Relaxed structures: Fm-3m CeO2(110) on P31c Si3N4(10-10)

2 cells of CeO2(110) on 1 of Si3N4(10-10), with [001] along [0001]; the film is strained by +3.5% and +1.0% in the plane and −1.6% along its normal. The learned potential PET-MAD placed the film on the substrate, for up to three pairs of terminations. DFT then relaxed up to 6 Å on each side of the interface, with the rest of the substrate held and the rest of the film rigid, and the same atoms of each slab alone.

The strained slab of Fm-3m CeO2(110) alone (20 Ce and 40 O atoms), relaxed in r2SCAN+rVV10:
60
Lattice="5.6136 0 0 0 7.7442 0 0 0 30.24" pbc="T T F"
O 0.932 2.178 6.69
O 3.935 2.179 6.686
O 3.941 6.05 6.683
O 0.937 6.051 6.692
Ce 5.237 0.229 6.833
Ce 5.235 4.104 6.833
Ce 2.429 2.177 8.418
Ce 2.427 6.049 8.422
O 1.023 0.24 8.531
O 3.834 0.239 8.527
O 1.022 4.112 8.53
O 3.833 4.113 8.528
O 1.024 2.177 10.412
O 3.842 2.176 10.412
O 1.024 6.049 10.412
O 3.841 6.048 10.413
Ce 5.238 0.238 10.454
Ce 5.238 4.108 10.454
O 1.03 0.24 12.292
O 3.836 0.239 12.293
Ce 2.433 2.176 12.292
O 1.03 4.112 12.292
O 3.836 4.111 12.293
Ce 2.433 6.049 12.292
Ce 5.24 0.24 14.178
O 1.029 2.175 14.179
O 3.836 2.176 14.178
Ce 5.24 4.113 14.178
O 1.029 6.047 14.179
O 3.836 6.048 14.178
O 1.03 0.24 16.065
O 3.836 0.239 16.065
Ce 2.433 2.176 16.064
O 1.03 4.112 16.065
O 3.836 4.111 16.065
Ce 2.433 6.049 16.064
Ce 5.24 0.24 17.951
O 1.029 2.175 17.951
O 3.836 2.176 17.951
Ce 5.24 4.113 17.951
O 1.029 6.047 17.951
O 3.836 6.048 17.951
O 1.038 0.239 19.823
O 3.834 0.238 19.823
Ce 2.433 2.182 19.766
O 1.038 4.112 19.823
O 3.834 4.11 19.823
Ce 2.433 6.054 19.766
O 1.024 2.175 21.706
O 3.823 2.173 21.701
O 1.024 6.048 21.706
O 3.823 6.045 21.701
Ce 5.238 0.241 21.838
Ce 5.238 4.114 21.838
Ce 2.432 2.181 23.397
Ce 2.432 6.053 23.397
O 1.133 0.243 23.538
O 3.743 0.236 23.534
O 1.133 4.115 23.538
O 3.743 4.108 23.534

The interface (20 Ce, 48 N, 40 O and 36 Si atoms), relaxed in r2SCAN+rVV10:
144
Lattice="5.6136 0 0 0 7.7442 0 0 0 51.84" pbc="T T F"
N 0.843 6.242 6.704
N 1.518 1.291 6.888
N 2.784 3.973 7.285
Si 0.678 0.008 7.395
Si 1.839 5.329 7.587
Si 1.753 2.566 7.897
Si 4.159 3.574 8.555
N 0.137 2.799 8.792
N 5.445 0 8.938
N 3.015 2.407 9.094
N 1.544 5.553 9.261
N 4.273 5.07 9.459
Si 5.596 6.179 9.715
Si 5.58 1.431 9.983
Si 2.796 5.232 10.378
Si 2.785 2.238 10.744
N 1.443 1.181 10.957
N 4.348 1.651 11.244
N 2.494 3.848 11.348
N 0.181 6.541 11.402
N 2.994 6.516 11.497
Si 1.587 7.454 11.859
Si 4.447 6.429 12.444
Si 4.447 1.629 12.987
Si 2.806 4.094 13.016
N 4.337 4.9 13.261
N 3.025 2.452 13.545
N 1.644 0 13.566
N 4.45 0 13.566
N 0.218 2.452 13.587
N 1.53 4.9 13.871
Si 1.64 1.629 14.144
Si 5.612 4.094 14.115
Si 1.64 6.429 14.687
Si 4.447 7.431 15.265
N 0.218 6.5 15.678
N 3.025 6.536 15.7
N 5.298 3.872 15.801
N 1.53 1.687 15.877
N 4.337 1.158 16.182
Si 5.612 2.301 16.452
Si 5.612 5.221 16.836
Si 2.806 1.349 17.002
Si 2.806 6.173 17.386
N 1.53 5.03 17.656
N 2.491 0 18.037
N 4.337 5.559 17.961
N 0.218 2.664 18.138
N 3.025 2.628 18.159
Si 1.64 3.558 18.573
Si 4.447 2.557 19.151
Si 2.806 0.222 19.723
Si 4.447 5.501 19.694
N 4.337 1.028 19.967
N 1.644 3.872 20.272
N 4.45 3.872 20.272
N 0.218 6.324 20.293
N 3.025 6.324 20.251
N 1.53 1.028 20.577
Si 5.612 0.222 20.822
Si 1.64 5.501 20.85
Si 1.632 2.558 21.397
Si 4.446 3.559 21.962
N 0.2 2.617 22.371
N 3.007 2.709 22.416
N 5.286 7.741 22.501
N 1.527 5.533 22.601
N 4.338 5.01 22.887
Si 5.591 6.161 23.15
Si 5.556 1.362 23.545
Si 2.814 5.13 23.739
Si 2.834 2.358 24.11
N 1.551 1.203 24.272
N 4.313 1.699 24.677
N 3.112 6.516 24.747
N 0.257 6.625 24.82
Si 1.733 7.402 24.833
N 2.523 3.853 24.86
Si 4.47 6.421 25.902
Si 4.429 1.542 26.452
Si 3.136 4.082 26.547
N 4.624 4.865 26.466
O 0.38 1.836 26.829
N 4.214 7.682 26.974
N 3.429 2.595 27.339
O 2.063 5.02 27.363
Ce 0.379 3.837 28.165
Ce 0.597 0.063 28.446
O 5.47 5.87 28.925
O 1.043 1.993 29.3
O 4.713 0.245 30.12
Ce 3.209 2.059 30.104
O 4.641 3.787 30.102
O 2.098 7.594 30.063
O 2.021 4.128 30.16
Ce 3.504 5.843 30.156
Ce 0.57 0.106 32.034
O 1.999 2.003 31.993
Ce 0.597 3.947 31.981
O 4.829 5.89 31.968
O 4.816 2.022 32.076
O 2.012 5.914 32.08
O 1.994 0.089 33.892
O 4.8 0.089 33.892
Ce 3.397 2.026 33.891
O 1.994 3.962 33.892
O 4.8 3.961 33.892
Ce 3.397 5.898 33.891
Ce 0.59 0.09 35.778
O 1.993 2.025 35.778
O 4.8 2.026 35.778
Ce 0.59 3.962 35.778
O 1.993 5.897 35.778
O 4.8 5.898 35.778
O 1.994 0.089 37.664
O 4.8 0.089 37.664
Ce 3.397 2.026 37.664
O 1.994 3.962 37.664
O 4.8 3.961 37.664
Ce 3.397 5.898 37.664
Ce 0.59 0.09 39.55
O 1.993 2.025 39.55
O 4.8 2.026 39.55
Ce 0.59 3.962 39.55
O 1.993 5.897 39.55
O 4.8 5.898 39.55
O 2.002 0.089 41.422
O 4.797 0.088 41.422
Ce 3.397 2.031 41.366
O 2.002 3.961 41.422
O 4.797 3.96 41.422
Ce 3.397 5.903 41.366
O 1.988 2.025 43.305
O 4.787 2.023 43.3
O 1.988 5.897 43.305
O 4.787 5.895 43.3
Ce 0.588 0.091 43.437
Ce 0.588 3.963 43.437
Ce 3.396 2.031 44.996
Ce 3.396 5.903 44.996
O 2.097 0.092 45.137
O 4.707 0.086 45.133
O 2.097 3.964 45.137
O 4.707 3.958 45.133
